Relaxed structures: P4/mmm K2PdCl4(001) on Fm-3m RbH(100)

2 cells of K2PdCl4(001) on 5 of RbH(100), with [1-10] along [01-3]; the film is strained by −4.9% and −4.9% in the plane and +3.7% along its normal. The learned potential PET-MAD placed the film on the substrate, for up to three pairs of terminations. DFT then relaxed up to 6 Å on each side of the interface, with the rest of the substrate held and the rest of the film rigid, and the same atoms of each slab alone.

The interface (40 Cl, 35 H, 20 K, 10 Pd and 35 Rb atoms), relaxed in r2SCAN+rVV10:
140
Lattice="4.2148 8.4297 0 -8.4297 4.2148 0 0 0 53.76" pbc="T T F"
Rb -4.216 4.213 6.997
Rb -0.001 4.213 6.997
Rb -4.216 8.428 6.997
Rb -0.001 8.428 6.997
Rb 4.214 8.428 6.997
H -2.113 2.103 7.071
H -6.328 6.318 7.071
H -2.113 6.318 7.071
H 2.102 6.318 7.071
H -2.113 10.533 7.071
H -0.002 0.002 9.962
Rb -2.098 2.116 9.977
H -4.217 4.217 9.962
H -0.002 4.217 9.962
Rb -6.313 6.33 9.977
Rb -2.098 6.331 9.977
Rb 2.117 6.331 9.977
H -4.217 8.431 9.962
H -0.002 8.431 9.962
Rb -2.098 10.545 9.977
Rb 0 0 12.957
H -2.107 2.107 12.957
Rb -4.215 4.215 12.957
Rb 0 4.215 12.957
H -6.322 6.322 12.957
H -2.107 6.322 12.957
H 2.107 6.322 12.957
Rb -4.215 8.43 12.957
Rb 0 8.43 12.957
H -2.107 10.537 12.957
H 0 0 15.937
Rb -2.107 2.107 15.937
H -4.215 4.215 15.937
H 0 4.215 15.937
Rb -6.322 6.322 15.937
Rb -2.107 6.322 15.937
Rb 2.107 6.322 15.937
H -4.215 8.43 15.937
H 0 8.43 15.937
Rb -2.107 10.537 15.937
Rb 0 0 18.918
H -2.107 2.107 18.918
Rb -4.215 4.215 18.918
Rb 0 4.215 18.918
H -6.322 6.322 18.918
H -2.107 6.322 18.918
H 2.107 6.322 18.918
Rb -4.215 8.43 18.918
Rb 0 8.43 18.918
H -2.107 10.537 18.918
H -8.415 4.23 21.825
Rb -2.113 6.332 21.761
Rb -2.188 1.973 21.926
H -0.074 4.205 21.902
Rb 2.206 6.285 21.902
Rb -6.382 6.379 21.929
H -4.106 8.488 21.894
Rb -1.991 10.724 21.926
H -4.169 4.322 21.99
H -0.023 8.347 22.023
H -2.123 6.351 24.634
Rb -0.664 3.933 24.678
Rb -3.525 8.802 24.664
H -2.272 1.69 24.821
H 2.478 6.124 24.774
H -6.647 6.667 24.79
H -1.834 10.998 24.839
Rb 0.28 7.72 24.982
Rb -4.512 5.079 25.229
Rb -8.409 4.252 25.786
K -4.135 2.141 26.555
K 2.129 4.304 26.563
Cl -4.088 7.468 28.233
Cl -3.061 4.26 28.342
Cl -0.027 5.289 28.303
Cl -1.044 8.476 28.305
Cl 1.04 2.167 28.411
Cl -6.299 3.184 28.43
Pd -1.011 3.209 28.386
Pd -3.085 9.54 28.351
Cl -5.13 10.591 28.42
Cl -2.004 1.133 28.455
K -2.061 6.388 30.389
K -6.263 8.485 30.434
K -4.162 2.155 30.457
K -8.364 4.271 30.466
Cl -1.996 1.146 32.52
Cl 1.073 2.219 32.523
Cl -6.322 3.18 32.52
Pd -0.999 3.217 32.519
Cl -3.07 4.216 32.521
Cl 0 5.288 32.52
Cl -4.104 7.468 32.52
Cl -1.034 8.541 32.523
Pd -3.106 9.539 32.519
Cl -5.177 10.538 32.521
K -4.161 2.165 34.602
K -8.374 4.269 34.603
K -2.052 6.377 34.603
K -6.268 8.487 34.602
Cl -1.996 1.146 36.681
Cl 1.073 2.219 36.684
Cl -6.322 3.18 36.681
Pd -0.999 3.217 36.679
Cl -3.07 4.216 36.681
Cl 0 5.288 36.681
Cl -4.104 7.468 36.681
Cl -1.034 8.541 36.684
Pd -3.106 9.539 36.679
Cl -5.177 10.538 36.681
K -4.161 2.165 38.763
K -8.374 4.269 38.763
K -2.052 6.377 38.763
K -6.268 8.487 38.763
Cl -1.996 1.146 40.842
Cl 1.073 2.219 40.845
Cl -6.322 3.18 40.841
Pd -0.999 3.217 40.84
Cl -3.07 4.216 40.842
Cl 0 5.288 40.841
Cl -4.104 7.468 40.842
Cl -1.034 8.541 40.845
Pd -3.106 9.539 40.84
Cl -5.177 10.538 40.842
K -8.37 4.273 42.907
K -2.048 6.38 42.907
K -4.159 2.163 42.957
K -6.267 8.485 42.957
Cl -2.029 1.159 45.012
Cl 1.075 2.21 45.032
Cl -6.284 3.165 45.011
Pd -0.996 3.216 44.986
Cl -3.068 4.224 45.019
Cl 0.038 5.273 45.011
Cl -4.136 7.481 45.012
Cl -1.033 8.532 45.032
Pd -3.104 9.538 44.986
Cl -5.176 10.546 45.019
K -8.368 4.268 46.834
K -2.046 6.375 46.834

The strained slab of P4/mmm K2PdCl4(001) alone (40 Cl, 20 K and 10 Pd atoms), relaxed in r2SCAN+rVV10:
70
Lattice="4.2148 8.4297 0 -8.4297 4.2148 0 0 0 33.6" pbc="T T F"
K -4.147 2.184 6.7
K -6.25 8.508 6.701
Cl -2.001 1.171 8.464
Cl 1.06 2.19 8.455
Cl -6.299 3.191 8.461
Pd -0.987 3.235 8.481
Cl -3.034 4.28 8.465
Cl 0.023 5.298 8.458
Cl -4.108 7.494 8.468
Cl -1.048 8.512 8.458
Pd -3.095 9.558 8.486
Cl -5.141 10.603 8.469
K -8.361 4.292 10.525
K -2.038 6.398 10.525
K -4.15 2.18 10.575
K -6.26 8.502 10.575
Cl -1.985 1.162 12.635
Cl 1.084 2.235 12.638
Cl -6.311 3.197 12.635
Pd -0.988 3.233 12.633
Cl -3.059 4.232 12.636
Cl 0.011 5.304 12.635
Cl -4.092 7.484 12.635
Cl -1.023 8.558 12.638
Pd -3.095 9.555 12.633
Cl -5.166 10.554 12.636
K -4.15 2.182 14.717
K -8.363 4.286 14.717
K -2.041 6.393 14.717
K -6.257 8.504 14.717
Cl -1.985 1.162 16.796
Cl 1.084 2.235 16.799
Cl -6.311 3.197 16.795
Pd -0.988 3.233 16.794
Cl -3.059 4.232 16.796
Cl 0.011 5.304 16.795
Cl -4.092 7.484 16.796
Cl -1.023 8.558 16.799
Pd -3.095 9.555 16.794
Cl -5.166 10.554 16.796
K -4.15 2.182 18.878
K -8.363 4.286 18.878
K -2.041 6.393 18.878
K -6.257 8.504 18.878
Cl -1.985 1.162 20.956
Cl 1.084 2.235 20.959
Cl -6.311 3.197 20.956
Pd -0.988 3.233 20.955
Cl -3.059 4.232 20.957
Cl 0.011 5.304 20.956
Cl -4.092 7.484 20.956
Cl -1.023 8.558 20.959
Pd -3.095 9.555 20.955
Cl -5.166 10.554 20.957
K -8.359 4.289 23.021
K -2.037 6.397 23.021
K -4.148 2.179 23.072
K -6.256 8.502 23.072
Cl -2.018 1.175 25.126
Cl 1.086 2.226 25.147
Cl -6.273 3.182 25.126
Pd -0.985 3.232 25.1
Cl -3.057 4.24 25.134
Cl 0.049 5.289 25.126
Cl -4.125 7.498 25.126
Cl -1.022 8.548 25.147
Pd -3.092 9.554 25.1
Cl -5.165 10.563 25.134
K -8.357 4.284 26.948
K -2.035 6.392 26.948
